Relaxed point defects in Na2Sn2Ge2O7 (P-3)

Each is one defect in a periodic cell, named by the atoms that it adds and removes. Nearby atoms may have rearranged, and its site needn't be the most stable one. Unless it was free, the lattice is the bulk crystal's, which may come from another functional.

Sn in place of one O atom (Ge12Na12O41Sn13, charge -1, atomic moments summing to 0.6 μB), loosely relaxed in r2SCAN:
78
Lattice="8.2435 4.7594 0 0 9.5188 0 0 0 14.8682" pbc="T T T"
O 2.622 4.627 0.068
Sn 5.7 6.21 1.025
Sn 0.062 6.351 1.13
Sn 2.752 1.628 1.207
Ge 5.473 9.473 1.766
Ge 2.803 4.747 1.86
Ge 0.121 9.475 2.044
O 6.098 7.891 2.23
O 3.974 5.999 2.268
O 6.574 10.759 2.264
O 1.162 5.094 2.424
O 3.841 9.784 2.37
O 3.368 3.193 2.474
O 6.69 5.098 2.533
O 1.212 1.261 2.634
O 0.526 7.82 2.615
Na 5.564 12.662 3.34
Na 0.026 3.17 3.353
Na 2.793 7.862 3.362
Na 0.021 6.329 4.344
Na 5.566 6.287 4.293
Na 2.729 11.064 4.405
O 4.345 8.23 5.128
O 7.136 9.115 5.087
O 4.998 11.107 5.134
O 1.602 3.483 5.206
O 4.419 4.396 5.188
O 2.247 6.347 5.197
O 7.099 13.01 5.157
O 7.719 6.319 5.404
O 1.659 9.168 5.365
Ge 5.494 9.487 5.607
Ge 2.759 4.727 5.679
Ge 8.219 14.202 5.86
Sn 2.808 7.876 6.545
Sn 5.52 12.664 6.501
Sn 8.218 7.996 6.563
O 5.487 9.385 7.394
O 2.76 4.699 7.463
O 7.987 13.813 7.576
Sn 2.934 11.2 8.2
Sn 0.009 6.37 8.342
Sn 5.59 6.288 8.448
O 1.01 1.508 8.857
Ge 2.73 4.762 9.247
Ge 5.475 9.514 9.176
Ge 0.158 9.532 9.377
O 3.807 9.896 9.647
O 6.594 10.799 9.644
O 3.274 3.145 9.714
O 1.074 5.087 9.737
O 3.895 6.001 9.726
O 0.616 7.811 9.677
O 5.981 7.924 9.741
O 6.697 5.175 9.818
Na 5.496 3.213 10.519
Na 8.232 7.859 10.534
Na 2.731 7.977 10.672
O 0.961 9.859 11.113
Na 2.806 1.705 11.482
Na 0.004 6.391 11.549
Na 5.273 6.41 11.534
O 6.925 13.152 12.273
Ge 8.057 5.017 12.459
O 7.287 6.634 12.476
O 4.269 8.405 12.483
O 1.505 3.469 12.581
O 4.293 4.463 12.603
O 4.846 11.243 12.588
O 2.205 6.369 12.677
O 7.1 9.418 12.675
Ge 2.63 4.711 13.134
Ge 5.401 9.646 13.061
Sn 5.54 3.309 13.796
Sn 8.074 7.977 13.868
Sn 3.349 7.486 14.155
Sn 1.086 9.17 14.546
O 5.197 9.447 14.847

Sn in place of one O atom (Ge12Na12O41Sn13, charge -3, atomic moments summing to 0.5 μB), loosely relaxed in r2SCAN:
78
Lattice="8.2435 4.7594 0 0 9.5188 0 0 0 14.8682" pbc="T T T"
Sn 6.864 4.438 0.488
Sn 5.204 6.764 0.567
Sn 0.204 6.417 0.99
Sn 2.761 11.013 0.99
Ge 2.92 4.736 1.727
Ge 5.661 9.605 1.698
O 3.503 3.119 2.146
O 6.146 7.957 2.146
O 1.264 4.975 2.271
O 4.069 5.966 2.296
O 4.022 9.899 2.293
O 1.012 7.755 2.436
Ge 0.257 9.398 2.352
O 6.808 10.773 2.362
O 1.38 1.263 2.579
Na 3.081 7.898 3.22
Na 0.086 3.22 3.252
Na 5.543 12.582 3.33
O 7.368 4.582 3.747
Na 5.611 6.316 4.082
Na 0.124 6.388 4.21
Na 2.845 11.092 4.254
O 2.312 6.38 5.118
O 4.4 8.292 5.109
O 1.605 9.186 5.071
O 1.689 3.503 5.192
O 4.486 4.4 5.223
O 7.234 9.228 5.162
O 4.99 11.138 5.191
O 7.639 6.499 5.306
Ge 8.119 4.764 5.481
Ge 5.56 9.521 5.622
Ge 2.812 4.783 5.664
O 7.257 12.75 5.883
Sn 2.695 8.016 6.397
Sn 0.061 3.21 6.542
Sn 5.382 12.621 6.653
O 0.287 0.319 7.339
O 5.559 9.474 7.411
O 2.735 4.864 7.455
Sn 2.649 1.614 8.341
Sn 5.413 6.423 8.329
Sn 8.24 11.061 8.349
Ge 8.231 4.812 9.065
Ge 5.434 9.534 9.198
Ge 2.718 4.784 9.251
O 6.538 5.104 9.508
O 0.471 7.943 9.574
O 3.741 9.82 9.594
O 1.098 1.275 9.729
O 3.209 3.154 9.698
O 3.843 6.07 9.698
O 5.961 7.927 9.716
O 6.586 10.788 9.66
O 1.067 5.134 9.769
Na 5.447 3.206 10.462
Na 2.596 7.94 10.731
Na 8.178 7.932 10.688
Na 2.537 1.54 11.591
Na 5.386 6.385 11.558
Na 8.065 11.108 11.602
O 4.845 10.922 12.178
O 4.174 4.527 12.28
O 6.834 12.997 12.279
O 7.61 6.349 12.359
O 1.406 9.148 12.487
O 7.036 9.107 12.514
O 1.498 3.503 12.601
O 1.99 6.414 12.578
O 4.178 8.23 12.609
Ge 7.952 4.702 13.026
Ge 2.596 4.821 13.038
Ge 5.379 9.46 13.023
Sn 5.078 3.026 13.536
Sn 8.055 7.799 13.87
Sn 2.47 8.004 13.951
O 2.982 4.977 14.8
O 5.551 9.93 14.777

Sn in place of one Na atom (Ge12Na11O42Sn13, charge +3), loosely relaxed in r2SCAN:
78
Lattice="8.2435 4.7594 0 0 9.5188 0 0 0 14.8682" pbc="T T T"
O 0.085 0.172 0.065
O 2.59 4.794 0.056
O 5.662 9.57 0.074
Sn 5.41 6.333 1.019
Sn 2.795 11.051 0.997
Sn 8.225 11.177 1.018
Ge 2.706 4.658 1.815
Ge 8.17 4.845 1.824
Ge 5.594 9.553 1.843
O 3.3 3.078 2.316
O 6.505 5.129 2.328
O 3.778 5.962 2.346
O 0.524 8.024 2.34
O 3.91 9.788 2.334
O 0.908 1.525 2.427
O 0.966 4.772 2.412
O 6.358 7.976 2.409
O 6.679 10.828 2.395
Na 2.735 7.923 3.229
Na 5.493 3.179 3.268
Sn 8.241 7.934 3.464
Na 5.338 6.205 4.3
Na 2.945 11.032 4.274
Na 8.176 11.317 4.295
O 1.504 3.452 4.961
O 7.723 6.494 4.965
O 7.251 9.1 4.975
O 4.299 4.295 5.149
O 2.204 6.353 5.075
O 4.385 8.272 5.086
O 1.636 9.197 5.087
O 7.041 13.179 5.144
O 5.122 11.107 5.155
Ge -0.001 0.098 5.581
Ge 2.655 4.727 5.575
Ge 5.573 9.469 5.591
Sn 2.742 7.933 6.407
Sn 5.49 3.178 6.502
Sn 0.013 3.168 6.677
O 2.361 4.55 7.327
O 8.187 5.201 7.333
O 5.874 9.33 7.345
Sn 2.755 1.599 8.361
Sn 5.451 6.338 8.361
Sn 8.191 11.151 8.352
Ge 2.648 4.745 9.133
Ge 8.225 4.853 9.141
Ge 5.537 9.486 9.148
O 3.259 3.173 9.648
O 3.776 6.026 9.556
O 0.532 7.992 9.551
O 3.859 9.822 9.561
O 1.144 1.305 9.679
O 1.013 5.137 9.667
O 6.557 5.11 9.655
O 6.006 7.874 9.689
O 6.593 10.801 9.663
Na 5.47 3.193 10.644
Na 2.724 7.949 10.613
Na 8.231 7.955 10.703
Na 2.732 1.599 11.605
Na 5.503 6.379 11.619
Na 8.241 11.116 11.602
O 1.637 3.498 12.589
O 2.222 6.384 12.589
O 7.695 6.383 12.594
O 4.397 8.276 12.647
O 1.657 9.198 12.594
O 7.172 9.212 12.59
O 4.41 4.462 12.662
O 4.951 11.143 12.661
O 7.142 13.02 12.68
Ge 0.013 0.041 13.116
Ge 2.729 4.778 13.106
Ge 5.527 9.537 13.126
Sn 0.008 3.19 13.884
Sn 5.495 3.196 13.91
Sn 2.742 7.948 13.883

Sn in place of one Na atom (Ge12Na11O42Sn13, charge +1), relaxed in r2SCAN:
78
Lattice="8.2435 4.7594 0 0 9.5188 0 0 0 14.8682" pbc="T T T"
Sn 2.732 1.6 0.954
Sn 5.488 6.354 0.951
Sn 8.222 11.118 0.97
Ge 2.761 4.785 1.767
Ge 5.454 9.551 1.771
Ge 8.231 14.254 1.773
O 1.171 1.174 2.325
O 3.217 3.164 2.295
O 1.136 5.207 2.347
O 6.597 5.155 2.295
O 3.907 6.013 2.28
O 0.482 7.894 2.307
O 5.891 7.921 2.311
O 3.817 9.919 2.292
O 6.642 10.734 2.326
Na 5.486 3.187 3.236
Na 2.74 7.944 3.204
Sn 0.004 3.206 3.265
Na 5.406 6.315 4.201
Na 0 6.471 4.213
Na 2.836 11.048 4.205
O 1.567 3.515 5.107
O 4.375 4.39 5.149
O 2.239 6.382 5.131
O 7.726 6.425 5.131
O 4.363 8.296 5.13
O 1.642 9.177 5.133
O 7.188 9.158 5.116
O 5.015 11.137 5.162
O 7.088 13.083 5.155
Ge 2.725 4.767 5.64
Ge 5.521 9.521 5.646
Ge -0.001 0.039 5.651
Sn 2.75 7.948 6.446
Sn 5.493 3.192 6.478
Sn 0.004 3.186 6.568
O 2.601 4.671 7.417
O 8.234 4.94 7.429
O 5.685 9.445 7.422
Sn 2.723 1.612 8.412
Sn 5.484 6.359 8.419
Sn 8.214 11.122 8.414
Ge 2.71 4.765 9.212
Ge 8.231 4.793 9.222
Ge 5.499 9.519 9.213
O 1.131 1.274 9.744
O 3.254 3.165 9.724
O 1.061 5.129 9.727
O 6.571 5.122 9.727
O 3.846 6.026 9.683
O 0.515 7.937 9.688
O 6 7.909 9.742
O 3.831 9.862 9.664
O 6.61 10.789 9.73
Na 5.484 3.188 10.669
Na 2.738 7.945 10.654
Na 8.233 7.951 10.697
Na 2.736 1.597 11.618
Na 5.494 6.355 11.632
Na 8.238 11.119 11.618
O 1.608 3.511 12.572
O 4.4 4.426 12.589
O 2.226 6.382 12.554
O 7.715 6.38 12.594
O 4.366 8.277 12.564
O 1.655 9.178 12.558
O 7.159 9.183 12.587
O 4.972 11.141 12.561
O 7.106 13.036 12.567
Ge 0.002 0.008 13.07
Ge 2.737 4.773 13.067
Ge 5.497 9.532 13.067
Sn 0.006 3.184 13.89
Sn 5.499 3.174 13.872
Sn 2.748 7.941 13.864
O 2.65 4.791 14.861
O 0.033 9.494 14.863
O 5.486 9.564 14.861

Sn in place of one Na atom (Ge12Na11O42Sn13, charge +2, atomic moments summing to 0.9 μB), relaxed in r2SCAN:
78
Lattice="8.2435 4.7594 0 0 9.5188 0 0 0 14.8682" pbc="T T T"
O 0.096 0.107 0.026
O 2.644 4.826 0.021
O 5.581 9.541 0.029
Sn 2.74 1.593 0.978
Sn 5.473 6.352 0.983
Sn 8.215 11.122 0.991
Ge 2.748 4.751 1.789
Ge 8.216 4.772 1.793
Ge 5.499 9.552 1.8
O 3.255 3.145 2.31
O 6.568 5.134 2.309
O 3.861 6.015 2.314
O 0.518 7.936 2.31
O 3.836 9.86 2.302
O 1.069 1.322 2.387
O 1.062 5.034 2.378
O 6.083 7.939 2.363
O 6.643 10.775 2.358
Na 5.488 3.189 3.244
Na 2.74 7.937 3.223
Sn 0 3.185 3.388
Na 5.364 6.264 4.248
Na 2.892 11.04 4.243
Na 8.211 11.269 4.248
O 1.529 3.485 5.036
O 7.738 6.461 5.043
O 2.226 6.366 5.105
O 4.367 8.285 5.113
O 7.215 9.113 5.053
O 1.639 9.177 5.115
O 7.066 13.125 5.149
O 4.34 4.345 5.159
O 5.066 11.118 5.164
Ge 0 0.064 5.616
Ge 2.691 4.745 5.612
Ge 5.543 9.492 5.626
Sn 2.745 7.935 6.433
Sn 5.496 3.181 6.492
Sn 0.007 3.171 6.622
O 2.45 4.601 7.375
O 8.192 5.09 7.38
O 5.784 9.378 7.391
Sn 2.737 1.602 8.389
Sn 5.471 6.345 8.392
Sn 8.199 11.127 8.387
Ge 2.676 4.752 9.175
Ge 8.226 4.82 9.181
Ge 5.517 9.497 9.188
O 3.81 6.024 9.612
O 0.525 7.962 9.609
O 3.843 9.839 9.612
O 1.136 1.286 9.711
O 3.258 3.166 9.686
O 1.036 5.132 9.706
O 6.563 5.111 9.695
O 6.001 7.886 9.721
O 6.599 10.792 9.702
Na 2.729 7.945 10.628
Na 5.476 3.191 10.662
Na 8.231 7.948 10.704
Na 2.734 1.597 11.613
Na 5.501 6.371 11.627
Na 8.24 11.114 11.613
O 1.626 3.507 12.587
O 4.406 4.442 12.617
O 2.226 6.385 12.559
O 7.708 6.385 12.59
O 4.379 8.281 12.591
O 1.654 9.186 12.561
O 7.164 9.196 12.583
O 4.962 11.144 12.609
O 7.125 13.03 12.629
Ge 0.01 0.027 13.091
Ge 2.737 4.781 13.085
Ge 5.51 9.535 13.092
Sn 0.004 3.19 13.889
Sn 5.493 3.188 13.893
Sn 2.745 7.947 13.863

Sn in place of one Ge atom (Ge11Na12O42Sn13, charge -2), loosely relaxed in r2SCAN:
78
Lattice="8.2435 4.7594 0 0 9.5188 0 0 0 14.8682" pbc="T T T"
O 0.026 9.53 0.196
Sn 2.742 1.643 0.939
Sn 0.039 6.3 0.941
Sn 5.422 6.315 0.942
Ge 5.492 9.511 1.744
Ge 2.747 4.751 1.771
O 3.431 3.196 2.227
O 1.055 4.933 2.219
O 3.75 6.116 2.248
O 1.233 1.58 2.279
O 6.244 5.015 2.256
O 0.755 7.648 2.265
O 5.989 7.896 2.258
O 3.844 9.884 2.253
O 6.646 10.738 2.272
Sn 8.238 14.271 2.42
Na 2.832 7.961 3.286
Na 8.173 7.99 3.28
Na 5.476 12.594 3.285
Na 2.766 1.674 4.153
Na 0.07 6.279 4.155
Na 5.414 6.316 4.153
O 7.603 6.469 5.146
Ge 0.004 9.517 5.121
O 7.097 12.851 5.147
O 1.618 3.523 5.19
O 4.41 4.412 5.216
O 2.236 6.375 5.21
O 4.415 8.22 5.191
O 1.813 9.248 5.164
O 7.174 9.238 5.201
O 4.904 11.112 5.204
Ge 2.755 4.765 5.72
Ge 5.5 9.522 5.674
Sn 8.222 7.89 6.484
Sn 2.74 7.991 6.492
Sn 5.568 12.681 6.495
O 8.218 4.751 7.151
O 2.725 4.749 7.507
O 5.496 9.514 7.471
Sn 2.772 1.612 8.386
Sn 5.441 6.369 8.391
Sn 8.224 11.065 8.389
Ge 8.23 4.76 8.923
Ge 2.734 4.76 9.29
Ge 5.483 9.519 9.254
O 1.1 1.233 9.573
O 6.606 5.103 9.579
O 0.503 7.941 9.574
O 6.003 7.903 9.747
O 3.823 9.875 9.742
O 3.239 3.141 9.783
O 1.079 5.132 9.783
O 3.886 6.003 9.786
O 6.622 10.774 9.752
Na 0 3.122 10.673
Na 5.535 3.214 10.677
Na 2.688 7.962 10.675
Na 5.527 6.344 11.643
Na 2.735 11.091 11.639
Na 8.237 11.133 11.642
O 1.617 3.515 12.55
O 4.415 4.409 12.549
O 4.353 8.289 12.525
O 7.155 9.147 12.525
O 5.006 11.138 12.528
O 2.235 6.38 12.556
O 1.638 9.175 12.644
O 7.743 6.349 12.652
O 7.133 13.052 12.654
Ge 5.507 9.523 13.037
Ge 2.759 4.766 13.056
Ge 0.013 9.523 13.299
Sn 0.008 3.189 13.901
Sn 2.775 7.938 13.901
Sn 5.495 12.683 13.903
O 2.776 4.769 14.837
O 5.518 9.527 14.822

Sn in place of one Ge atom (Ge11Na12O42Sn13, charge -1, atomic moments summing to 0.7 μB), loosely relaxed in r2SCAN:
78
Lattice="8.2435 4.7594 0 0 9.5188 0 0 0 14.8682" pbc="T T T"
O 0.028 9.526 0.081
Sn 2.783 1.662 0.943
Sn 0.031 6.267 0.943
Sn 5.389 6.354 0.943
Ge 2.743 4.757 1.784
Ge 5.492 9.518 1.756
Sn 8.234 4.756 2.155
O 1.055 4.943 2.242
O 1.249 1.544 2.293
O 3.419 3.202 2.253
O 6.26 5.055 2.267
O 3.75 6.118 2.265
O 0.72 7.657 2.279
O 5.984 7.904 2.271
O 3.846 9.896 2.266
O 6.647 10.746 2.278
Na 2.81 7.965 3.256
Na 8.186 7.972 3.253
Na 5.486 12.622 3.255
Na 2.756 1.654 4.144
Na 0.06 6.3 4.139
Na 5.431 6.316 4.139
O 7.68 6.4 5.123
O 4.385 8.248 5.149
O 1.711 9.2 5.135
O 7.111 12.968 5.116
O 1.615 3.52 5.166
O 4.407 4.406 5.187
O 2.239 6.37 5.182
O 7.165 9.197 5.157
O 4.95 11.122 5.158
Ge 0.003 0.001 5.508
Ge 5.502 9.52 5.648
Ge 2.754 4.761 5.693
Sn 8.235 7.922 6.461
Sn 2.761 7.955 6.466
Sn 5.528 12.677 6.465
O 8.215 4.753 7.333
O 5.493 9.512 7.44
O 2.727 4.748 7.48
Sn 2.756 1.605 8.406
Sn 5.46 6.353 8.41
Sn 8.234 11.081 8.408
Ge 8.233 4.759 9.121
Ge 5.485 9.517 9.229
Ge 2.737 4.758 9.268
O 1.112 1.254 9.663
O 6.585 5.101 9.672
O 0.519 7.92 9.663
O 6.009 7.905 9.728
O 3.827 9.869 9.725
O 6.62 10.773 9.731
O 3.258 3.145 9.761
O 1.079 5.114 9.762
O 3.876 6.013 9.762
Na 5.513 3.189 10.698
Na 2.72 7.948 10.696
Na 8.24 7.909 10.697
Na 5.508 6.346 11.649
Na -0.001 6.351 11.647
Na 2.747 11.099 11.646
O 4.361 8.28 12.538
O 7.158 9.154 12.539
O 4.997 11.132 12.54
O 1.62 3.513 12.563
O 4.413 4.406 12.563
O 2.237 6.375 12.566
O 7.736 6.358 12.594
O 1.649 9.172 12.585
O 7.126 13.038 12.594
Ge 2.759 4.764 13.073
Ge 5.508 9.521 13.051
Ge 0.01 9.521 13.181
Sn 0.004 3.172 13.894
Sn 2.763 7.947 13.891
Sn 5.51 12.682 13.893
O 5.516 9.526 14.836
O 2.771 4.772 14.855

One Na vacancy (Ge24Na23O84Sn24, charge -1), relaxed in r2SCAN:
155
Lattice="10.9914 0 -7.4341 -5.4957 9.5188 -7.4341 5.4957 9.5188 7.4341" pbc="T T T"
Ge 5.497 9.513 -13.086
O 5.995 7.888 -12.576
O 3.833 9.845 -12.603
O 6.699 10.679 -12.587
Na 5.497 6.332 -10.674
Na 2.879 11.182 -10.735
Na 8.099 11.175 -10.735
O 7.719 6.364 -9.74
O 4.37 8.22 -9.716
O 1.673 9.176 -9.743
O 7.147 9.155 -9.716
O 4.934 11.077 -9.653
O 7.155 13.014 -9.675
Ge 8.237 4.754 -9.228
Ge 0.018 9.526 -9.242
Ge 5.493 9.485 -9.193
Ge 8.256 14.287 -9.193
Sn 5.497 12.686 -8.464
Sn 2.743 7.932 -8.42
Sn 8.245 7.921 -8.414
O 0.022 9.512 -7.452
O 8.22 4.76 -7.445
O 5.523 9.389 -7.404
O 8.276 14.314 -7.403
Sn 8.238 1.578 -6.471
Sn -0.006 6.345 -6.46
Sn 10.978 6.342 -6.469
Sn -2.752 11.106 -6.471
Sn 2.758 11.111 -6.457
Sn 8.223 11.116 -6.457
Sn 5.483 15.84 -6.453
Sn 5.498 6.353 -6.444
Sn 10.967 15.863 -6.448
Ge 0.011 9.521 -5.662
Ge 10.972 9.526 -5.661
Ge 8.23 4.747 -5.648
Ge 2.743 4.755 -5.646
Ge 5.494 9.501 -5.624
Ge 2.724 14.278 -5.622
Ge 8.237 14.281 -5.621
O 6.615 1.228 -5.16
O 8.643 3.123 -5.152
O 12.114 5.215 -5.155
O 9.349 6.024 -5.166
O 0.528 7.906 -5.155
O 11.49 7.922 -5.157
O -1.637 9.874 -5.161
O 12.111 10.782 -5.152
O -2.212 12.675 -5.168
O 3.267 3.144 -5.142
O 1.083 5.104 -5.146
O 6.572 5.122 -5.141
O -1.624 6.021 -5.144
O 3.866 6.016 -5.137
O 6.006 7.897 -5.092
O 3.838 9.87 -5.135
O 9.321 9.88 -5.145
O 1.143 10.774 -5.145
O 6.618 10.771 -5.134
O 3.262 12.669 -5.132
O 8.753 12.666 -5.126
O 1.078 14.632 -5.089
O 6.578 14.624 -5.124
O 12.076 14.621 -5.141
O 3.869 15.528 -5.129
O 9.371 15.532 -5.105
O 6.002 17.409 -5.146
Na 5.519 3.162 -4.195
Na 2.743 7.935 -4.197
Na 8.247 7.92 -4.193
Na -2.761 7.962 -4.194
Na -0.024 12.687 -4.187
Na 5.489 12.688 -4.197
Na 10.984 12.688 -4.197
Na 8.243 17.464 -4.194
Na 10.991 6.182 -3.301
Na 2.746 1.587 -3.244
Na -0.009 6.342 -3.246
Na 5.484 6.34 -3.24
Na 2.745 11.103 -3.246
Na 8.237 11.102 -3.247
Na 13.738 11.1 -3.244
Na -0.004 15.868 -3.236
Na 5.491 15.859 -3.245
O 4.966 1.611 -2.306
O 1.61 3.511 -2.307
O 7.101 3.506 -2.284
O -1.102 4.399 -2.307
O 4.398 4.409 -2.306
O 2.222 6.376 -2.307
O 7.682 6.375 -2.283
O 13.223 6.372 -2.278
O 9.856 8.232 -2.31
O -1.136 8.254 -2.308
O 4.352 8.269 -2.294
O 1.638 9.177 -2.307
O 7.149 9.176 -2.293
O 12.65 9.168 -2.303
O -0.548 11.139 -2.307
O 4.97 11.129 -2.293
O 10.463 11.107 -2.307
O 1.617 13.013 -2.293
O 7.104 13.018 -2.295
O 12.597 13.016 -2.307
O 4.4 13.924 -2.294
O 9.891 13.911 -2.297
O -1.072 13.953 -2.269
O 2.232 15.89 -2.295
O 7.71 15.88 -2.297
O 4.376 17.784 -2.306
O 9.874 4.459 -2.213
Ge 2.744 4.765 -1.795
Ge 8.215 4.77 -1.757
Ge -0.022 9.529 -1.808
Ge 5.492 9.518 -1.786
Ge 10.986 9.492 -1.809
Ge 2.743 14.277 -1.79
Ge 8.24 14.274 -1.789
Sn -0.002 3.172 -0.979
Sn 5.483 3.172 -0.981
Sn 2.725 7.939 -0.987
Sn 8.245 7.927 -0.985
Sn 13.745 7.94 -0.98
Sn -0.007 12.683 -0.98
Sn 5.491 12.691 -0.98
Sn 10.991 12.668 -0.988
Sn 2.761 17.463 -0.987
O 2.757 4.772 -0.012
O 8.113 4.795 0.032
O -0.013 9.539 -0.018
O 5.488 9.522 0.002
O 10.97 9.494 -0.019
O 2.746 14.276 -0.001
O 8.233 14.27 -0.001
O 0.001 19.017 -0.014
Sn 5.493 6.327 0.992
Sn 2.738 11.104 0.975
Sn 8.236 11.101 0.975
Ge 2.737 4.765 1.785
Ge 5.486 9.514 1.791
Ge 10.981 9.498 1.77
Ge 2.74 14.279 1.787
O 3.889 6.012 2.297
O 6.016 7.91 2.298
O 3.827 9.865 2.292
O 9.324 9.858 2.28
O 6.618 10.776 2.291
O 3.266 12.668 2.289
Na 2.72 7.912 3.24
Na 8.241 7.932 3.237
Na 5.492 12.692 3.243
O 4.363 8.265 5.125
O 7.155 9.163 5.126
O 4.981 11.126 5.125
Ge 5.499 9.517 5.637
